Relaxed structures from a DFT study of an O vacancy in a stack of orthorhombic Hf0.5Zr0.5O2 between TiN(111) electrodes

They can include metastable forms and reference structures, such as a clean host or a free molecule. Learned potentials proposed many of the starting structures, and made any amorphous part.

A periodic cell (Hf36N60O143Ti80Zr36, net moment 0.3 μB), relaxed in HSE06:
355
Lattice="15.1531 0 0 0 10.5307 0 -2.4378 1.1262 24.9902" pbc="T T T"
Ti 5.709 0.14 0.039
Ti 11.777 0.1 0.007
Ti 8.806 0.195 0.038
Ti 1.127 2.778 0.015
Ti 4.147 2.836 0.034
Ti 10.185 2.756 0.039
Ti 2.67 5.408 0.045
Ti 5.709 5.442 0.029
Ti 1.143 8.054 0.016
Ti 4.168 8.112 0.027
Ti 10.287 8.077 0.027
Ti 2.683 0.161 0.059
N 10.261 6.298 1.05
N 1.143 1.006 1.142
N 10.301 1.029 1.126
N 13.282 1.041 1.103
N 4.213 1.064 1.136
N 7.207 1.091 1.072
N 14.793 3.648 1.118
N 5.673 3.711 1.097
N 8.732 3.697 1.089
N 11.755 3.657 1.093
N 1.146 6.276 1.137
N 4.197 6.332 1.129
N 7.212 6.35 1.084
N 13.264 6.291 1.088
N 8.729 8.945 1.09
N 11.793 8.912 1.109
N 14.804 8.913 1.143
N 5.687 8.963 1.118
N 2.64 3.664 1.164
N 2.651 8.931 1.165
Ti 7.203 4.536 2.233
Ti 13.3 4.537 2.243
Ti 2.659 1.899 2.322
Ti 8.746 1.905 2.272
Ti 11.736 1.934 2.285
Ti 14.784 1.92 2.303
Ti 5.705 2.014 2.294
Ti 4.206 4.577 2.318
Ti 10.273 4.6 2.256
Ti 2.666 7.155 2.319
Ti 8.749 7.163 2.251
Ti 11.749 7.197 2.287
Ti 14.779 7.167 2.301
Ti 5.725 7.277 2.287
Ti 4.214 9.834 2.311
Ti 7.183 9.814 2.262
Ti 13.306 9.798 2.261
Ti 10.258 9.853 2.307
Ti 1.168 4.527 2.385
Ti 1.125 9.775 2.361
N 5.697 0.194 3.52
N 8.742 0.187 3.511
N 11.77 0.166 3.538
N 7.218 2.811 3.507
N 10.251 2.797 3.522
N 13.278 2.79 3.535
N 8.744 5.442 3.485
N 11.77 5.42 3.51
N 5.698 5.454 3.516
N 7.231 8.071 3.516
N 10.258 8.053 3.509
N 13.278 8.054 3.543
N 2.661 0.166 3.555
N 14.795 0.169 3.561
N 1.155 2.792 3.57
N 4.179 2.812 3.56
N 2.665 5.438 3.564
N 14.795 5.415 3.55
N 1.156 8.058 3.568
N 4.183 8.064 3.557
Ti 7.236 1.006 4.711
Ti 8.72 3.704 4.7
Ti 7.219 6.272 4.713
Ti 8.727 8.953 4.707
Ti 4.162 1.025 4.797
Ti 13.227 0.985 4.788
Ti 1.167 1.078 4.826
Ti 10.248 1.084 4.802
Ti 11.766 3.637 4.77
Ti -0.369 3.668 4.786
Ti 2.689 3.724 4.771
Ti 5.702 3.674 4.799
Ti 1.172 6.349 4.823
Ti 4.136 6.287 4.797
Ti 13.227 6.255 4.769
Ti 10.276 6.353 4.758
Ti -0.38 8.941 4.795
Ti 5.72 8.944 4.794
Ti 11.756 8.909 4.786
Ti 2.705 8.997 4.784
N 7.235 4.565 5.848
N 5.75 1.936 5.936
N 8.719 1.936 5.919
N 10.25 4.522 5.923
N 5.724 7.186 5.94
N 8.739 7.162 5.911
N 11.783 7.195 5.945
N 4.196 9.814 5.95
N 10.238 9.789 5.935
N 7.214 9.881 5.891
N -0.387 1.922 5.979
N 2.688 1.89 6.006
N 11.785 1.93 5.95
N 1.161 4.568 5.975
N 4.21 4.55 6.002
N 13.24 4.568 5.969
N -0.396 7.177 5.958
N 2.681 7.16 5.993
N 1.145 9.827 5.968
N 13.219 9.841 5.985
Ti 7.275 2.91 7.012
Ti 5.817 5.413 6.994
Ti 8.7 5.356 7.025
Ti 11.702 5.479 7.043
Ti 7.298 8.148 6.977
Ti 5.67 10.742 6.994
Ti 8.708 10.677 7.03
Ti 10.278 2.714 7.109
Ti 1.166 2.828 7.148
Ti 4.23 2.789 7.125
Ti 13.303 2.852 7.071
Ti -0.397 5.421 7.086
Ti 10.276 7.955 7.103
Ti 1.132 8.08 7.113
Ti 4.232 8.105 7.083
Ti 13.303 8.114 7.052
Ti -0.418 10.693 7.088
Ti 11.678 10.76 7.089
Ti 2.695 5.3 7.224
Ti 2.71 10.532 7.224
O 7.298 6.377 8.131
O 5.869 8.997 8.133
O 5.873 3.7 8.215
O 1.269 1.114 8.326
O 10.129 6.209 8.337
O 1.179 6.399 8.345
O 4.261 0.961 8.45
O -0.479 3.56 8.368
O 8.745 3.626 8.403
O -0.518 8.81 8.362
O 8.772 8.791 8.433
O 9.911 1.011 8.457
Zr 2.688 2.293 9.528
Zr 10.44 4.492 9.526
Zr 2.59 7.59 9.523
Zr 10.449 9.771 9.529
Zr 0.676 10.034 9.549
Zr 0.733 4.749 9.572
Zr 4.842 9.693 9.747
Zr 13.047 1.689 9.819
Zr 8.045 1.883 9.757
Zr 13.027 7.017 9.832
Zr 4.985 4.525 9.863
Zr 7.849 7.188 9.908
O 6.631 0.639 10.628
O 6.626 5.747 10.6
O 6.626 3.175 10.748
O 11.693 3.186 10.694
O 11.645 8.444 10.698
O 6.566 8.537 10.748
O 11.65 0.552 10.839
O 11.655 5.819 10.809
O 9.129 0.532 11.042
O 1.714 0.757 10.995
O 1.411 3.326 10.96
O -0.864 5.576 10.996
O 9.1 5.828 11.038
O 1.724 6.029 11.035
O 1.279 8.584 10.977
O -0.874 10.816 11.038
O 4.028 3.003 11.101
O 9.159 3.157 11.108
O 3.934 8.23 11.072
O 9.105 8.387 11.192
O 14.033 2.823 11.354
O 13.963 8.063 11.409
O 4.308 10.765 11.505
O 4.394 5.515 11.708
Hf 5.485 1.817 12.004
Hf 10.521 1.859 12.05
Hf 12.873 4.404 12.011
Hf 7.674 4.534 11.967
Hf 12.852 9.674 12.047
Hf 7.724 9.769 11.963
Hf 10.512 7.1 12.059
Hf 2.664 9.707 12.099
Hf 0.449 1.832 12.189
Hf 2.706 4.522 12.192
Hf 0.428 7.097 12.221
Hf 5.044 7.282 12.53
O 11.848 0.614 13.325
O 6.838 0.681 13.258
O 6.435 3.3 13.278
O 11.5 3.252 13.284
O 11.83 5.866 13.304
O 6.704 5.986 13.263
O 11.489 8.514 13.293
O 6.498 8.61 13.329
O 1.432 3.15 13.459
O 1.659 5.765 13.516
O 1.421 8.45 13.481
O 1.764 11.038 13.487
O 3.972 8.976 13.697
O 9.468 1.369 13.78
O -1.272 3.94 13.813
O 8.812 4.013 13.753
O 9.442 6.605 13.78
O -1.273 9.22 13.843
O 8.842 9.27 13.771
O -0.646 1.27 13.88
O 4.456 1.353 13.872
O 3.754 3.967 13.939
O -0.686 6.53 13.9
Zr 12.862 2.196 14.619
Zr 7.807 2.267 14.574
Zr 10.47 4.84 14.602
Zr 5.426 4.857 14.6
Zr 7.79 7.505 14.59
Zr 12.852 7.476 14.628
Zr 5.461 10.15 14.582
Zr 10.463 10.115 14.606
Zr 2.797 2.162 14.727
Zr 2.818 7.348 14.698
Zr 0.373 10.055 14.736
Zr 0.324 4.775 14.773
O 6.817 0.856 15.856
O 11.839 0.864 15.902
O 6.465 3.491 15.876
O 11.499 3.485 15.868
O 6.864 6.091 15.893
O 11.834 6.124 15.885
O 6.456 8.77 15.882
O 11.486 8.759 15.878
O 1.722 0.858 15.997
O 1.395 3.467 16.021
O 1.707 6.096 16.018
O 1.374 8.759 16.038
O 8.855 2.829 16.334
O 4.378 10.701 16.308
O -1.248 2.822 16.37
O 3.8 2.809 16.437
O 4.378 5.433 16.354
O 9.476 5.43 16.381
O -1.272 8.071 16.399
O 3.784 8.097 16.414
O 8.843 8.086 16.351
O 9.453 10.711 16.375
O -0.682 5.449 16.473
O -0.674 10.715 16.455
Hf 5.463 1.89 17.127
Hf 5.445 7.157 17.072
Hf 10.48 7.165 17.146
Hf 10.476 1.896 17.154
Hf 2.755 4.53 17.226
Hf 7.807 4.524 17.157
Hf 12.818 4.518 17.177
Hf 2.76 9.788 17.218
Hf 7.8 9.789 17.16
Hf 12.827 9.787 17.176
Hf 0.379 1.886 17.254
Hf 0.383 7.164 17.259
O 6.479 3.217 18.426
O 11.486 3.256 18.445
O 6.463 8.485 18.433
O 11.485 8.517 18.447
O 1.694 5.807 18.53
O 6.779 5.862 18.455
O 11.81 5.888 18.451
O 1.69 11.076 18.514
O 6.766 11.127 18.458
O 11.802 11.149 18.463
O 1.416 3.18 18.582
O 1.422 8.444 18.589
O 4.376 1.322 18.79
O 4.379 6.601 18.769
O 9.417 1.369 18.889
O 3.805 3.946 18.921
O -1.281 3.969 18.904
O 8.819 3.982 18.942
O 9.423 6.62 18.876
O -1.28 9.238 18.907
O 3.803 9.219 18.922
O 8.814 9.254 18.909
O -0.679 1.338 18.988
O -0.671 6.608 19.001
Zr 12.838 2.246 19.734
Zr 5.411 4.869 19.683
Zr 10.445 4.896 19.718
Zr 7.795 7.474 19.716
Zr 12.838 7.517 19.733
Zr 5.394 10.135 19.708
Zr 10.435 10.152 19.729
Zr 2.836 2.169 19.782
Zr 7.801 2.227 19.767
Zr 0.339 4.817 19.798
Zr 2.854 7.422 19.776
Zr 0.342 10.083 19.788
O 1.654 0.954 21.039
O 6.408 3.556 21.008
O 11.391 3.555 21.065
O 4.169 5.768 21.131
O 1.664 6.219 21.056
O 6.733 6.153 21.11
O 11.843 6.186 21.063
O 6.401 8.792 21.067
O 11.412 8.828 21.066
O 6.708 11.43 21.119
O 11.863 11.457 21.078
O 1.383 3.594 21.224
O 1.368 8.855 21.223
O 4.157 11.028 21.161
O 8.886 8.196 21.348
O -1.287 2.975 21.408
O 3.839 3.075 21.419
O 9.379 5.618 21.4
O -1.286 8.238 21.413
O 3.835 8.33 21.419
O 9.396 10.903 21.389
O 8.822 2.922 21.481
O -0.752 5.523 21.475
O -0.744 10.787 21.472
Hf 7.868 9.8 22.144
Hf 0.237 1.928 22.198
Hf 7.854 4.612 22.188
Hf 2.808 4.723 22.231
Hf 0.233 7.191 22.202
Hf 5.312 7.228 22.238
Hf 2.782 9.955 22.215
Hf 5.301 2.002 22.253
Hf 10.476 2.021 22.293
Hf 12.762 4.649 22.297
Hf 10.451 7.271 22.291
Hf 12.773 9.908 22.292
O 12.187 3.042 23.622
O 4.644 5.694 23.64
O 11.104 5.672 23.608
O 12.192 8.305 23.625
O 11.057 10.943 23.619
O 6.386 3.048 23.672
O 1.671 5.759 23.681
O 1.677 11.037 23.67
O 4.796 11.069 23.685
O 7.791 10.985 23.803
O 0.279 3.068 23.867
O 0.287 8.331 23.872
Ti 10.789 3.898 24.938
Ti 4.754 4.03 24.932
Ti 6.263 6.601 24.926
Ti 4.733 9.302 24.95
Ti 12.395 1.251 24.973
Ti 9.338 6.502 24.951
Ti 12.403 6.521 24.972
Ti 10.89 9.167 24.987

A periodic cell (Hf36N60O143Ti80Zr36, net moment 1.1 μB), relaxed in HSE06:
355
Lattice="15.1531 0 0 0 10.5307 0 -2.4378 1.1262 24.9902" pbc="T T T"
Ti 5.689 0.149 0.04
Ti 11.759 0.108 0.004
Ti 8.79 0.199 0.041
Ti 1.109 2.783 0.02
Ti 4.129 2.842 0.031
Ti 10.168 2.765 0.042
Ti 2.65 5.413 0.047
Ti 5.688 5.451 0.027
Ti 1.123 8.058 0.023
Ti 4.148 8.117 0.026
Ti 10.268 8.084 0.029
Ti 2.664 0.167 0.062
N 1.123 1.012 1.144
N 10.283 1.037 1.128
N 4.194 1.07 1.136
N 7.189 1.096 1.072
N 13.264 1.05 1.106
N 5.653 3.719 1.097
N 8.715 3.705 1.089
N 11.737 3.668 1.097
N 14.773 3.654 1.121
N 1.124 6.282 1.14
N 4.177 6.339 1.131
N 10.242 6.305 1.05
N 13.244 6.299 1.093
N 7.192 6.356 1.084
N 11.774 8.92 1.111
N 14.785 8.918 1.146
N 5.668 8.971 1.118
N 8.71 8.952 1.09
N 2.621 3.671 1.165
N 2.632 8.937 1.166
Ti 7.184 4.542 2.233
Ti 13.28 4.544 2.248
Ti 8.732 7.171 2.248
Ti 2.644 1.905 2.322
Ti 8.727 1.914 2.269
Ti 11.717 1.943 2.289
Ti 14.768 1.932 2.311
Ti 5.683 2.016 2.293
Ti 4.185 4.583 2.317
Ti 10.255 4.61 2.262
Ti 2.643 7.159 2.319
Ti 11.723 7.204 2.296
Ti 14.756 7.18 2.31
Ti 5.705 7.282 2.287
Ti 4.194 9.837 2.31
Ti 7.165 9.819 2.262
Ti 13.289 9.807 2.264
Ti 10.238 9.864 2.316
Ti 1.138 4.534 2.381
Ti 1.106 9.783 2.358
N 5.678 0.2 3.52
N 8.724 0.192 3.512
N 11.752 0.174 3.542
N 7.201 2.818 3.507
N 10.233 2.806 3.526
N 13.256 2.801 3.54
N 11.748 5.432 3.521
N 5.677 5.46 3.513
N 8.726 5.453 3.49
N 7.212 8.078 3.517
N 10.24 8.062 3.515
N 13.258 8.062 3.55
N 2.642 0.173 3.555
N 14.775 0.176 3.565
N 1.132 2.799 3.571
N 4.159 2.817 3.559
N 2.644 5.441 3.564
N 14.771 5.426 3.557
N 1.134 8.065 3.571
N 4.162 8.069 3.554
Ti 7.222 1.017 4.7
Ti 8.703 3.715 4.701
Ti 7.196 6.279 4.71
Ti 8.71 8.952 4.707
Ti 4.143 1.032 4.795
Ti 13.204 0.998 4.793
Ti 1.141 1.082 4.827
Ti 10.228 1.09 4.809
Ti -0.391 3.681 4.795
Ti 2.662 3.724 4.768
Ti 5.678 3.674 4.797
Ti 11.744 3.658 4.779
Ti 4.123 6.296 4.793
Ti 13.207 6.264 4.782
Ti 1.155 6.352 4.83
Ti 10.244 6.369 4.778
Ti 11.747 8.922 4.787
Ti -0.397 8.951 4.804
Ti 2.68 8.999 4.782
Ti 5.699 8.954 4.797
N 7.213 4.57 5.844
N 5.729 1.938 5.931
N 8.703 1.945 5.917
N 10.227 4.54 5.934
N 5.689 7.194 5.93
N 8.706 7.173 5.928
N 4.178 9.814 5.944
N 10.222 9.797 5.939
N 7.2 9.887 5.894
N -0.408 1.929 5.985
N 2.669 1.893 5.999
N 11.765 1.944 5.957
N 4.185 4.55 5.989
N 1.138 4.572 5.974
N 13.216 4.584 5.986
N -0.414 7.19 5.972
N 2.662 7.164 5.99
N 11.759 7.209 5.954
N 1.125 9.832 5.969
N 13.207 9.852 5.989
Ti 7.261 2.904 7.006
Ti 5.787 5.421 6.983
Ti 8.667 5.363 7.035
Ti 7.245 8.138 6.979
Ti 5.65 10.744 6.996
Ti 8.684 10.694 7.035
Ti 10.256 2.74 7.103
Ti 1.148 2.832 7.146
Ti 4.216 2.795 7.138
Ti 13.283 2.862 7.08
Ti -0.41 5.432 7.095
Ti 11.677 5.495 7.076
Ti 10.257 8.002 7.109
Ti 1.12 8.089 7.132
Ti 4.207 8.106 7.09
Ti 13.276 8.128 7.07
Ti -0.431 10.699 7.1
Ti 11.672 10.769 7.095
Ti 2.675 5.308 7.203
Ti 2.695 10.555 7.192
O 5.838 9.014 8.117
O 5.859 3.69 8.182
O 7.2 6.352 8.153
O 1.257 1.113 8.327
O 1.197 6.406 8.347
O -0.502 3.556 8.382
O 8.743 3.626 8.415
O 9.982 6.261 8.419
O -0.524 8.824 8.372
O 4.238 0.927 8.459
O 9.87 1.022 8.474
O 8.759 8.806 8.469
Zr 2.678 2.294 9.532
Zr 10.488 4.494 9.527
Zr 10.499 9.781 9.533
Zr 0.737 4.745 9.564
Zr 2.606 7.583 9.555
Zr 0.711 10.015 9.558
Zr 8.077 1.856 9.747
Zr 4.815 9.665 9.744
Zr 13.067 1.694 9.818
Zr 4.919 4.434 9.82
Zr 13.045 6.986 9.829
Zr 8.077 7.133 9.793
O 6.671 0.625 10.632
O 6.629 3.194 10.722
O 11.701 3.178 10.7
O 6.652 5.871 10.707
O 11.67 8.442 10.704
O 6.606 8.464 10.699
O 11.685 0.547 10.844
O 11.679 5.811 10.833
O 1.751 0.746 10.998
O 1.377 3.301 10.96
O -0.846 5.551 11.007
O 9.156 5.765 11.03
O 1.734 6.012 11.033
O 1.302 8.582 11.005
O -0.843 10.803 11.041
O 4.011 2.931 11.133
O 9.163 3.101 11.129
O 9.165 11.023 11.052
O 3.945 8.169 11.201
O 9.128 8.345 11.221
O 14.022 2.794 11.394
O 13.978 8.043 11.42
O 4.37 10.711 11.545
O 4.395 5.449 11.644
Hf 5.515 1.803 12.005
Hf 12.892 4.391 12.029
Hf 7.737 4.48 11.968
Hf 5.494 7.106 12.015
Hf 12.88 9.663 12.049
Hf 7.736 9.751 11.952
Hf 10.547 1.835 12.065
Hf 10.549 7.091 12.085
Hf 2.702 9.708 12.135
Hf 0.463 1.808 12.192
Hf 2.704 4.477 12.16
Hf 0.445 7.087 12.215
O 6.853 0.652 13.258
O 11.525 3.235 13.295
O 6.47 3.277 13.264
O 6.82 5.925 13.278
O 11.861 5.854 13.327
O 11.515 8.501 13.304
O 6.464 8.565 13.259
O 11.861 11.122 13.333
O 1.441 3.162 13.457
O 1.753 5.798 13.507
O 1.448 8.412 13.489
O 1.748 11.048 13.484
O 8.852 3.986 13.743
O 9.485 1.349 13.79
O -1.245 3.947 13.839
O 9.471 6.601 13.793
O -1.245 9.21 13.847
O 8.835 9.26 13.772
O -0.638 1.266 13.893
O 4.481 1.381 13.883
O 3.78 3.966 13.912
O -0.647 6.525 13.904
O 3.822 9.135 13.884
Zr 7.817 2.245 14.579
Zr 12.885 2.197 14.632
Zr 10.486 4.835 14.613
Zr 5.434 4.87 14.563
Zr 7.794 7.509 14.576
Zr 12.88 7.469 14.639
Zr 5.433 10.129 14.566
Zr 10.472 10.106 14.613
Zr 2.819 2.175 14.725
Zr 2.843 7.404 14.724
Zr 0.385 10.062 14.747
Zr 0.369 4.801 14.758
O 6.468 8.764 15.85
O 6.835 0.856 15.862
O 11.853 0.861 15.907
O 6.475 3.498 15.861
O 11.516 3.488 15.879
O 6.861 6.103 15.88
O 11.853 6.126 15.898
O 11.507 8.757 15.881
O 1.744 0.873 16.001
O 1.417 3.492 16.021
O 1.73 6.137 16.016
O 1.4 8.771 16.045
O 8.869 2.829 16.334
O 4.386 5.455 16.312
O 8.854 8.089 16.34
O 4.409 10.704 16.339
O -1.238 2.816 16.392
O 3.816 2.821 16.433
O 9.485 5.432 16.381
O -1.251 8.075 16.401
O 3.804 8.084 16.419
O 9.469 10.711 16.379
O -0.652 5.449 16.471
O -0.653 10.717 16.463
Hf 5.48 1.895 17.119
Hf 7.815 4.523 17.147
Hf 5.474 7.156 17.084
Hf 10.491 7.17 17.144
Hf 7.806 9.793 17.145
Hf 10.493 1.901 17.156
Hf 2.781 4.547 17.223
Hf 12.843 4.523 17.181
Hf 2.781 9.808 17.223
Hf 12.841 9.792 17.18
Hf 0.398 1.897 17.261
Hf 0.397 7.171 17.271
O 6.495 3.223 18.422
O 11.503 3.26 18.449
O 6.789 5.867 18.446
O 6.48 8.492 18.421
O 11.5 8.52 18.446
O 1.708 5.812 18.527
O 11.824 5.891 18.457
O 1.709 11.081 18.516
O 6.785 11.133 18.458
O 11.818 11.152 18.467
O 1.434 3.186 18.587
O 1.44 8.45 18.596
O 4.393 1.335 18.791
O 4.388 6.597 18.758
O 9.435 1.378 18.891
O -1.264 3.974 18.912
O 3.825 3.954 18.913
O 8.831 3.989 18.935
O 9.436 6.628 18.875
O -1.264 9.241 18.909
O 3.824 9.222 18.92
O 8.827 9.261 18.9
O -0.66 1.343 18.994
O -0.659 6.611 19.004
Zr 12.852 2.251 19.738
Zr 5.427 4.872 19.685
Zr 10.457 4.899 19.716
Zr 7.814 7.484 19.715
Zr 12.847 7.521 19.736
Zr 5.41 10.151 19.705
Zr 10.443 10.158 19.728
Zr 2.855 2.176 19.785
Zr 7.817 2.234 19.765
Zr 0.356 4.822 19.802
Zr 2.874 7.428 19.781
Zr 0.358 10.088 19.793
O 1.669 0.962 21.039
O 6.424 3.564 21.009
O 11.404 3.561 21.064
O 4.181 5.784 21.123
O 1.679 6.228 21.054
O 6.745 6.162 21.104
O 11.856 6.192 21.07
O 6.414 8.801 21.061
O 11.424 8.834 21.062
O 6.717 11.44 21.119
O 11.875 11.463 21.086
O 1.397 3.602 21.232
O 1.38 8.865 21.234
O 4.165 11.042 21.152
O 8.9 8.207 21.344
O -1.278 2.979 21.415
O 3.857 3.094 21.416
O 9.39 5.628 21.396
O -1.277 8.243 21.417
O 3.849 8.344 21.422
O 9.403 10.912 21.386
O 8.836 2.933 21.479
O -0.737 5.528 21.479
O -0.731 10.793 21.476
Hf 7.878 9.809 22.144
Hf 0.252 1.935 22.201
Hf 7.867 4.624 22.186
Hf 2.822 4.74 22.238
Hf 0.247 7.196 22.205
Hf 5.326 7.237 22.237
Hf 2.796 9.968 22.222
Hf 5.309 2.007 22.251
Hf 10.487 2.03 22.296
Hf 12.773 4.654 22.297
Hf 10.463 7.28 22.296
Hf 12.784 9.911 22.289
O 12.173 3.048 23.623
O 4.62 5.698 23.634
O 11.095 5.679 23.612
O 12.177 8.311 23.623
O 11.042 10.952 23.625
O 6.372 3.053 23.678
O 1.658 5.771 23.677
O 1.661 11.046 23.667
O 4.771 11.075 23.679
O 7.772 10.993 23.801
O 0.259 3.074 23.87
O 0.265 8.336 23.877
Ti 10.775 3.909 24.944
Ti 4.734 4.036 24.935
Ti 6.244 6.607 24.928
Ti 12.373 1.254 24.979
Ti 9.317 6.512 24.951
Ti 12.384 6.526 24.978
Ti 10.872 9.177 24.987
Ti 4.711 9.305 24.952
